Relaxed point defects in Zr2MoAl3 (P63/mmc)

Each is one defect in a periodic cell, named by the atoms that it adds and removes. Nearby atoms may have rearranged, and its site needn't be the most stable one. Unless it was free, the lattice is the bulk crystal's, which may come from another functional.

One Zr vacancy (Al24Mo8Zr15, net moment 3.4 μB), relaxed in r2SCAN:
47
Lattice="-5.3195 0 8.7884 -5.3195 0 -8.7884 5.3195 -9.2136 0" pbc="T T T"
Al -1.339 -8.49 -6.581
Al -2.703 -6.131 -6.593
Al -4.003 -3.833 -6.544
Al -5.319 -1.548 -6.535
Zr 0 -6.144 -4.856
Zr -2.65 -1.531 -4.823
Mo 0 -9.182 -4.384
Mo -2.624 -4.617 -4.407
Zr -2.674 -7.668 -3.957
Zr -5.319 -3.092 -3.93
Al 0 -7.678 -2.188
Al -3.978 -5.369 -2.202
Al -1.331 -5.379 -2.218
Al 1.331 -5.379 -2.218
Al -2.66 -3.077 -2.221
Al -6.646 -0.767 -2.191
Al -3.993 -0.767 -2.191
Al -1.327 -0.766 -2.216
Zr -2.75 -7.628 -0.413
Zr 2.75 -7.628 -0.413
Zr -5.319 -3.175 -0.413
Zr 0 -3.071 -0.43
Mo -2.572 -4.559 0
Mo 2.572 -4.559 0
Mo 0 -0.095 0.005
Mo -5.319 0 0
Zr 0 -6.139 0.427
Zr -7.984 -1.537 0.427
Zr -2.655 -1.537 0.427
Al -3.98 -8.49 2.207
Al -1.326 -8.446 2.186
Al 1.326 -8.446 2.186
Al -2.617 -6.131 2.195
Al -6.681 -3.812 2.188
Al -3.958 -3.812 2.188
Al -1.317 -3.833 2.244
Al -5.319 -1.532 2.179
Zr 0 -6.154 3.968
Zr -2.669 -1.531 3.966
Mo -2.696 -4.617 4.382
Mo -5.319 -0.012 4.38
Zr -2.645 -7.668 4.832
Zr -5.319 -3.076 4.806
Al 0 -7.689 6.589
Al -1.342 -5.369 6.586
Al -2.659 -3.077 6.568
Al -3.992 -0.766 6.572

One Mo vacancy (Al24Mo7Zr16, net moment 4.4 μB), relaxed in r2SCAN:
47
Lattice="-5.3195 0 8.7884 -5.3195 0 -8.7884 5.3195 -9.2136 0" pbc="T T T"
Al -1.338 -8.446 -6.626
Al -2.669 -6.144 -6.588
Al -3.993 -3.842 -6.594
Al -5.319 -1.538 -6.635
Zr 0 -6.158 -4.85
Zr -2.67 -1.528 -4.877
Mo 0 -9.207 -4.435
Mo -2.66 -4.607 -4.394
Zr -2.67 -7.686 -3.912
Zr -5.319 -3.072 -3.949
Al 0 -7.684 -2.205
Al -3.993 -5.371 -2.194
Al -1.331 -5.378 -2.197
Al 1.331 -5.378 -2.197
Al -2.669 -3.069 -2.201
Al -6.642 -0.771 -2.212
Al -3.997 -0.771 -2.212
Al -1.338 -0.767 -2.163
Zr -5.319 -3.067 -0.466
Zr -2.603 -7.65 -0.434
Zr 2.603 -7.65 -0.434
Zr 0 -3.137 -0.449
Mo -2.66 -4.607 0
Mo 2.66 -4.607 0
Mo -5.319 0 0
Zr -5.319 -6.076 0.449
Zr -7.922 -1.564 0.434
Zr -2.717 -1.564 0.434
Zr 0 -6.147 0.466
Al -3.982 -8.446 2.163
Al -1.323 -8.443 2.212
Al 1.323 -8.443 2.212
Al -2.651 -6.144 2.201
Al -6.651 -3.836 2.197
Al -3.988 -3.836 2.197
Al -1.327 -3.842 2.194
Al -5.319 -1.53 2.205
Zr 0 -6.141 3.949
Zr -2.649 -1.528 3.912
Mo -2.659 -4.607 4.394
Mo -5.319 -0.007 4.435
Zr -2.649 -7.686 4.877
Zr -5.319 -3.056 4.85
Al 0 -7.676 6.635
Al -1.327 -5.371 6.594
Al -2.651 -3.069 6.588
Al -3.982 -0.767 6.626

One Al vacancy (Al23Mo8Zr16, net moment 4.7 μB), relaxed in r2SCAN:
47
Lattice="-5.3195 0 8.7884 -5.3195 0 -8.7884 5.3195 -9.2136 0" pbc="T T T"
Al -1.331 -8.452 -6.591
Al -2.66 -6.13 -6.591
Al -3.977 -3.822 -6.591
Al -5.318 -1.525 -6.591
Zr -0.045 -6.14 -4.824
Zr -2.66 -1.513 -4.835
Mo 0.018 -9.196 -4.401
Mo -2.66 -4.586 -4.38
Zr -5.308 -3.082 -3.965
Zr -2.66 -7.681 -3.949
Al 0 -7.68 -2.197
Al -3.987 -5.371 -2.169
Al -1.333 -5.371 -2.169
Al 1.333 -5.371 -2.225
Al -6.642 -0.78 -2.216
Al -3.997 -0.78 -2.178
Al -1.323 -0.78 -2.178
Al -2.66 -3.096 -2.144
Zr -2.66 -7.689 -0.486
Zr 2.66 -7.681 -0.446
Zr -5.331 -3.082 -0.429
Zr 0.011 -3.082 -0.429
Mo -5.301 -9.196 0.006
Mo -0.018 -9.196 0.006
Mo -7.979 -4.586 -0.014
Mo -2.66 -4.711 0.082
Zr -5.364 -6.14 0.43
Zr 0.045 -6.14 0.43
Zr -7.979 -1.513 0.44
Zr -2.66 -1.535 0.451
Al 1.331 -8.452 2.197
Al -3.978 -8.375 2.197
Al -1.341 -8.375 2.197
Al -3.993 -3.871 2.197
Al -1.327 -3.871 2.197
Al -6.662 -3.822 2.197
Al -5.321 -1.525 2.197
Zr -2.66 -1.535 3.943
Zr 0.045 -6.14 3.964
Mo -2.66 -4.711 4.312
Mo -0.018 -9.196 4.388
Zr -5.331 -3.082 4.824
Zr -2.66 -7.689 4.88
Al -2.66 -3.096 6.538
Al 0 -7.68 6.591
Al -1.333 -5.371 6.563
Al -3.997 -0.78 6.573
